Relaxed structures from a DFT study of Co(CO)3 adsorbed on Co/Si-terminated CoSi2(110)

They can include metastable forms and reference structures, such as a clean host or a free molecule. Learned potentials proposed many of the starting structures, and made any amorphous part.

A slab (C3Co31O3Si60), relaxed in rev-vdW-DF2 with the first 54 atoms held:
97
Lattice="11.3475 0 0 -3.7825 10.6985 0 0 0 25" pbc="T T F"
Co 0 0 6
Si 6.935 0.446 6
Si 9.456 1.337 6
Co 5.043 1.783 6
Si 0.63 2.229 6
Si 3.152 3.12 6
Co -1.261 3.566 6
Si 5.674 4.012 6
Si 8.195 4.904 6
Co 3.783 5.349 6
Si -0.63 5.795 6
Si 1.891 6.687 6
Co -2.522 7.132 6
Si 4.413 7.578 6
Si 6.935 8.47 6
Co 2.522 8.915 6
Si -1.891 9.361 6
Si 0.63 10.253 6
Si 1.261 0.446 7.891
Co 8.195 0.892 7.891
Si 3.783 1.337 7.891
Si 6.304 2.229 7.891
Co 1.891 2.675 7.891
Si 8.826 3.12 7.891
Si 0 4.012 7.891
Co 6.935 4.458 7.891
Si 2.522 4.904 7.891
Si 5.043 5.795 7.891
Co 0.63 6.241 7.891
Si 7.565 6.687 7.891
Si -1.261 7.578 7.891
Co 5.674 8.024 7.891
Si 1.261 8.47 7.891
Si 3.782 9.361 7.891
Co -0.63 9.807 7.891
Si 6.304 10.253 7.891
Co 0 0 9.783
Si 6.935 0.446 9.783
Si 9.456 1.337 9.783
Co 5.043 1.783 9.783
Si 0.63 2.229 9.783
Si 3.152 3.12 9.783
Co -1.261 3.566 9.783
Si 5.674 4.012 9.783
Si 8.195 4.904 9.783
Co 3.783 5.349 9.783
Si -0.63 5.795 9.783
Si 1.891 6.687 9.783
Co -2.522 7.132 9.783
Si 4.413 7.578 9.783
Si 6.935 8.47 9.783
Co 2.522 8.915 9.783
Si -1.891 9.361 9.783
Si 0.63 10.253 9.783
Co 8.198 0.891 11.634
Co 1.889 2.668 11.624
Co 6.922 4.449 11.641
Co 0.65 6.24 11.644
Si 1.221 0.449 11.725
Si 3.794 1.35 11.699
Si 6.293 2.217 11.699
Si 8.833 3.126 11.684
Si -0.005 4.008 11.684
Si 2.539 4.889 11.697
Si 5.029 5.796 11.69
Si 7.581 6.675 11.68
Si -1.265 7.561 11.676
Co 5.685 8.037 11.684
Si 1.268 8.479 11.686
Si 3.77 9.363 11.692
Co -0.651 9.814 11.686
Si 6.329 10.272 11.72
Si 6.954 0.463 13.542
Si 9.432 1.36 13.524
Si 0.65 2.272 13.536
Si 5.67 4.014 13.514
Si 8.196 4.901 13.507
Si -0.636 5.798 13.5
Si 1.907 6.693 13.516
Si 4.386 7.553 13.536
Si 6.912 8.421 13.53
Si -1.852 9.336 13.522
Si 0.661 10.265 13.526
Co 5.042 1.789 13.581
Si 3.11 3.093 13.559
Co -1.264 3.577 13.553
Co 3.781 5.327 13.571
Co -2.512 7.105 13.557
Co 2.525 8.923 13.563
Co 11.329 0.048 13.685
Co -3.184 9.005 15.362
C 0.005 0.076 15.668
C 7.061 8.072 16.383
C -1.731 8.917 16.367
O -0.226 0.806 16.553
O -0.808 8.818 17.049
O 6.384 7.451 17.078

A slab (C3Co31O3Si60), relaxed in rev-vdW-DF2 with the first 54 atoms held:
97
Lattice="11.3475 0 0 -3.7825 10.6985 0 0 0 25" pbc="T T F"
Co 0 0 6
Si 6.935 0.446 6
Si 9.456 1.337 6
Co 5.043 1.783 6
Si 0.63 2.229 6
Si 3.152 3.12 6
Co -1.261 3.566 6
Si 5.674 4.012 6
Si 8.195 4.904 6
Co 3.783 5.349 6
Si -0.63 5.795 6
Si 1.891 6.687 6
Co -2.522 7.132 6
Si 4.413 7.578 6
Si 6.935 8.47 6
Co 2.522 8.915 6
Si -1.891 9.361 6
Si 0.63 10.253 6
Si 1.261 0.446 7.891
Co 8.195 0.892 7.891
Si 3.783 1.337 7.891
Si 6.304 2.229 7.891
Co 1.891 2.675 7.891
Si 8.826 3.12 7.891
Si 0 4.012 7.891
Co 6.935 4.458 7.891
Si 2.522 4.904 7.891
Si 5.043 5.795 7.891
Co 0.63 6.241 7.891
Si 7.565 6.687 7.891
Si -1.261 7.578 7.891
Co 5.674 8.024 7.891
Si 1.261 8.47 7.891
Si 3.782 9.361 7.891
Co -0.63 9.807 7.891
Si 6.304 10.253 7.891
Co 0 0 9.783
Si 6.935 0.446 9.783
Si 9.456 1.337 9.783
Co 5.043 1.783 9.783
Si 0.63 2.229 9.783
Si 3.152 3.12 9.783
Co -1.261 3.566 9.783
Si 5.674 4.012 9.783
Si 8.195 4.904 9.783
Co 3.783 5.349 9.783
Si -0.63 5.795 9.783
Si 1.891 6.687 9.783
Co -2.522 7.132 9.783
Si 4.413 7.578 9.783
Si 6.935 8.47 9.783
Co 2.522 8.915 9.783
Si -1.891 9.361 9.783
Si 0.63 10.253 9.783
Co 6.935 4.459 11.624
Co 0.627 6.232 11.632
Co 5.662 8.015 11.632
Si 1.254 0.427 11.677
Co 8.207 0.906 11.673
Si 3.791 1.346 11.685
Si 6.293 2.231 11.693
Co 1.871 2.681 11.696
Si 8.847 3.139 11.72
Si -0.043 4.014 11.725
Si 2.533 4.916 11.698
Si 5.031 5.783 11.7
Si 7.57 6.691 11.683
Si -1.269 7.572 11.685
Si 1.279 8.454 11.697
Si 3.768 9.363 11.691
Co -0.611 9.806 11.654
Si 6.316 10.241 11.679
Si 6.926 0.425 13.549
Si 9.412 1.276 13.546
Si 0.646 2.2 13.508
Si 3.201 3.139 13.515
Si 8.154 4.922 13.529
Si -0.625 5.83 13.533
Si 4.426 7.587 13.521
Si 6.92 8.461 13.514
Si -1.913 9.359 13.494
Si 0.664 10.265 13.508
Co 5.052 1.792 13.563
Si 5.708 4.035 13.551
Co 3.784 5.358 13.581
Si 1.862 6.664 13.552
Co 8.816 7.14 13.553
Co 2.525 8.893 13.571
Co 7.565 10.668 13.557
Co 10.055 3.61 13.685
Co -0.655 1.876 15.362
C 10.036 3.623 15.668
C 9.642 0.896 16.394
C 0.808 1.857 16.355
O 9.763 4.338 16.554
O 1.739 1.81 17.032
O 9.004 0.24 17.094

A slab (C3Co31O3Si60), relaxed in rev-vdW-DF2 with the first 54 atoms held:
97
Lattice="11.3475 0 0 -3.7825 10.6985 0 0 0 25" pbc="T T F"
Co 0 0 6
Si 6.935 0.446 6
Si 9.456 1.337 6
Co 5.043 1.783 6
Si 0.63 2.229 6
Si 3.152 3.12 6
Co -1.261 3.566 6
Si 5.674 4.012 6
Si 8.195 4.904 6
Co 3.783 5.349 6
Si -0.63 5.795 6
Si 1.891 6.687 6
Co -2.522 7.132 6
Si 4.413 7.578 6
Si 6.935 8.47 6
Co 2.522 8.915 6
Si -1.891 9.361 6
Si 0.63 10.253 6
Si 1.261 0.446 7.891
Co 8.195 0.892 7.891
Si 3.783 1.337 7.891
Si 6.304 2.229 7.891
Co 1.891 2.675 7.891
Si 8.826 3.12 7.891
Si 0 4.012 7.891
Co 6.935 4.458 7.891
Si 2.522 4.904 7.891
Si 5.043 5.795 7.891
Co 0.63 6.241 7.891
Si 7.565 6.687 7.891
Si -1.261 7.578 7.891
Co 5.674 8.024 7.891
Si 1.261 8.47 7.891
Si 3.782 9.361 7.891
Co -0.63 9.807 7.891
Si 6.304 10.253 7.891
Co 0 0 9.783
Si 6.935 0.446 9.783
Si 9.456 1.337 9.783
Co 5.043 1.783 9.783
Si 0.63 2.229 9.783
Si 3.152 3.12 9.783
Co -1.261 3.566 9.783
Si 5.674 4.012 9.783
Si 8.195 4.904 9.783
Co 3.783 5.349 9.783
Si -0.63 5.795 9.783
Si 1.891 6.687 9.783
Co -2.522 7.132 9.783
Si 4.413 7.578 9.783
Si 6.935 8.47 9.783
Co 2.522 8.915 9.783
Si -1.891 9.361 9.783
Si 0.63 10.253 9.783
Co 1.892 2.678 11.603
Co 0.619 6.24 11.623
Co -0.627 9.799 11.604
Si 1.263 0.445 11.669
Co 8.203 0.906 11.682
Si 3.779 1.331 11.696
Si 6.282 2.219 11.695
Si 8.864 3.125 11.709
Si -0.01 4.005 11.712
Co 6.931 4.454 11.692
Si 2.521 4.906 11.7
Si 5.022 5.79 11.694
Si 7.595 6.702 11.708
Si -1.279 7.581 11.716
Co 5.686 8.018 11.686
Si 1.27 8.469 11.704
Si 3.778 9.364 11.692
Si 6.318 10.259 11.681
Co 0.026 0.01 13.533
Si 6.888 0.434 13.508
Si 9.531 1.362 13.512
Si 0.699 2.23 13.54
Si 5.581 3.975 13.505
Si 8.176 4.889 13.463
Si 4.353 7.562 13.503
Si 7.015 8.498 13.505
Si -1.835 9.405 13.547
Co 5.018 1.763 13.567
Si 3.074 3.086 13.578
Co 3.757 5.343 13.567
Si -0.507 5.846 13.552
Si 1.841 6.675 13.593
Co 2.508 8.92 13.568
Si 0.548 10.219 13.576
Co -1.198 3.594 13.696
Co -2.466 7.145 13.698
Co 9.278 5.287 15.323
C -1.007 3.678 15.58
C -2.339 7.189 15.595
O -0.507 3.207 16.533
O -2.317 7.877 16.546
C 8.208 4.869 16.672
O 7.461 4.574 17.496

A slab (C3Co31O3Si60), relaxed in rev-vdW-DF2 with the first 54 atoms held:
97
Lattice="11.3475 0 0 -3.7825 10.6985 0 0 0 25" pbc="T T F"
Co 0 0 6
Si 6.935 0.446 6
Si 9.456 1.337 6
Co 5.043 1.783 6
Si 0.63 2.229 6
Si 3.152 3.12 6
Co -1.261 3.566 6
Si 5.674 4.012 6
Si 8.195 4.904 6
Co 3.783 5.349 6
Si -0.63 5.795 6
Si 1.891 6.687 6
Co -2.522 7.132 6
Si 4.413 7.578 6
Si 6.935 8.47 6
Co 2.522 8.915 6
Si -1.891 9.361 6
Si 0.63 10.253 6
Si 1.261 0.446 7.891
Co 8.195 0.892 7.891
Si 3.783 1.337 7.891
Si 6.304 2.229 7.891
Co 1.891 2.675 7.891
Si 8.826 3.12 7.891
Si 0 4.012 7.891
Co 6.935 4.458 7.891
Si 2.522 4.904 7.891
Si 5.043 5.795 7.891
Co 0.63 6.241 7.891
Si 7.565 6.687 7.891
Si -1.261 7.578 7.891
Co 5.674 8.024 7.891
Si 1.261 8.47 7.891
Si 3.782 9.361 7.891
Co -0.63 9.807 7.891
Si 6.304 10.253 7.891
Co 0 0 9.783
Si 6.935 0.446 9.783
Si 9.456 1.337 9.783
Co 5.043 1.783 9.783
Si 0.63 2.229 9.783
Si 3.152 3.12 9.783
Co -1.261 3.566 9.783
Si 5.674 4.012 9.783
Si 8.195 4.904 9.783
Co 3.783 5.349 9.783
Si -0.63 5.795 9.783
Si 1.891 6.687 9.783
Co -2.522 7.132 9.783
Si 4.413 7.578 9.783
Si 6.935 8.47 9.783
Co 2.522 8.915 9.783
Si -1.891 9.361 9.783
Si 0.63 10.253 9.783
Co 8.197 0.892 11.63
Co 1.888 2.667 11.627
Co 6.922 4.449 11.638
Co 0.65 6.24 11.647
Si 1.22 0.449 11.726
Si 3.794 1.35 11.699
Si 6.292 2.217 11.699
Si 8.833 3.126 11.683
Si -0.006 4.007 11.685
Si 2.539 4.889 11.697
Si 5.029 5.796 11.69
Si 7.58 6.674 11.679
Si -1.265 7.561 11.677
Co 5.685 8.037 11.682
Si 1.269 8.479 11.686
Si 3.771 9.363 11.692
Co -0.651 9.814 11.688
Si 6.327 10.272 11.719
Si 6.958 0.465 13.546
Si 9.425 1.359 13.525
Si 0.646 2.268 13.536
Si 5.675 4.016 13.516
Si 8.192 4.9 13.51
Si -0.641 5.796 13.498
Si 1.913 6.695 13.513
Si 4.389 7.554 13.539
Si 6.908 8.418 13.531
Si -1.857 9.335 13.521
Si 0.665 10.267 13.523
Co 5.043 1.79 13.581
Si 3.113 3.094 13.557
Co 10.081 3.576 13.553
Co 3.782 5.326 13.571
Co 8.834 7.105 13.557
Co 2.527 8.924 13.563
Co 11.321 0.045 13.685
Co -3.182 9.006 15.362
C 11.305 0.059 15.668
C 7.099 8.026 16.377
C -1.731 8.975 16.372
O 11.038 0.776 16.554
O 6.447 7.371 17.065
O -0.809 8.918 17.06

A slab (C3Co31O3Si60), relaxed in rev-vdW-DF2 with the first 54 atoms held:
97
Lattice="11.3475 0 0 -3.7825 10.6985 0 0 0 25" pbc="T T F"
Co 0 0 6
Si 6.935 0.446 6
Si 9.456 1.337 6
Co 5.043 1.783 6
Si 0.63 2.229 6
Si 3.152 3.12 6
Co -1.261 3.566 6
Si 5.674 4.012 6
Si 8.195 4.904 6
Co 3.783 5.349 6
Si -0.63 5.795 6
Si 1.891 6.687 6
Co -2.522 7.132 6
Si 4.413 7.578 6
Si 6.935 8.47 6
Co 2.522 8.915 6
Si -1.891 9.361 6
Si 0.63 10.253 6
Si 1.261 0.446 7.891
Co 8.195 0.892 7.891
Si 3.783 1.337 7.891
Si 6.304 2.229 7.891
Co 1.891 2.675 7.891
Si 8.826 3.12 7.891
Si 0 4.012 7.891
Co 6.935 4.458 7.891
Si 2.522 4.904 7.891
Si 5.043 5.795 7.891
Co 0.63 6.241 7.891
Si 7.565 6.687 7.891
Si -1.261 7.578 7.891
Co 5.674 8.024 7.891
Si 1.261 8.47 7.891
Si 3.782 9.361 7.891
Co -0.63 9.807 7.891
Si 6.304 10.253 7.891
Co 0 0 9.783
Si 6.935 0.446 9.783
Si 9.456 1.337 9.783
Co 5.043 1.783 9.783
Si 0.63 2.229 9.783
Si 3.152 3.12 9.783
Co -1.261 3.566 9.783
Si 5.674 4.012 9.783
Si 8.195 4.904 9.783
Co 3.783 5.349 9.783
Si -0.63 5.795 9.783
Si 1.891 6.687 9.783
Co -2.522 7.132 9.783
Si 4.413 7.578 9.783
Si 6.935 8.47 9.783
Co 2.522 8.915 9.783
Si -1.891 9.361 9.783
Si 0.63 10.253 9.783
Co 8.183 0.883 11.639
Co 1.911 2.674 11.646
Co 5.675 8.024 11.63
Co -0.633 9.8 11.626
Si 1.255 0.441 11.685
Si 3.799 1.323 11.696
Si 6.29 2.229 11.69
Si 8.841 3.108 11.679
Si -0.004 3.996 11.676
Co 6.946 4.471 11.684
Si 2.529 4.913 11.686
Si 5.031 5.797 11.692
Co 0.609 6.248 11.687
Si 7.588 6.707 11.719
Si -1.301 7.581 11.725
Si 1.272 8.482 11.699
Si 3.771 9.349 11.699
Si 6.311 10.258 11.684
Si 6.933 0.449 13.515
Si 9.454 1.335 13.508
Si 0.623 2.23 13.499
Si 3.171 3.128 13.515
Si 5.646 3.987 13.536
Si 8.174 4.854 13.528
Si -0.593 5.77 13.524
Si 1.923 6.699 13.525
Si 4.437 7.597 13.545
Si 6.904 8.492 13.526
Si -1.875 9.402 13.535
Co -0.004 0.01 13.553
Co 5.042 1.761 13.57
Co -1.251 3.539 13.556
Co 3.786 5.359 13.563
Co 2.522 8.921 13.581
Si 0.592 10.226 13.557
Co 8.803 7.179 13.684
Co 9.42 5.439 15.362
C 8.795 7.198 15.666
C 8.328 4.487 16.376
C -0.478 5.372 16.373
O 8.539 7.919 16.553
O 7.658 3.851 17.065
O 0.442 5.29 17.062
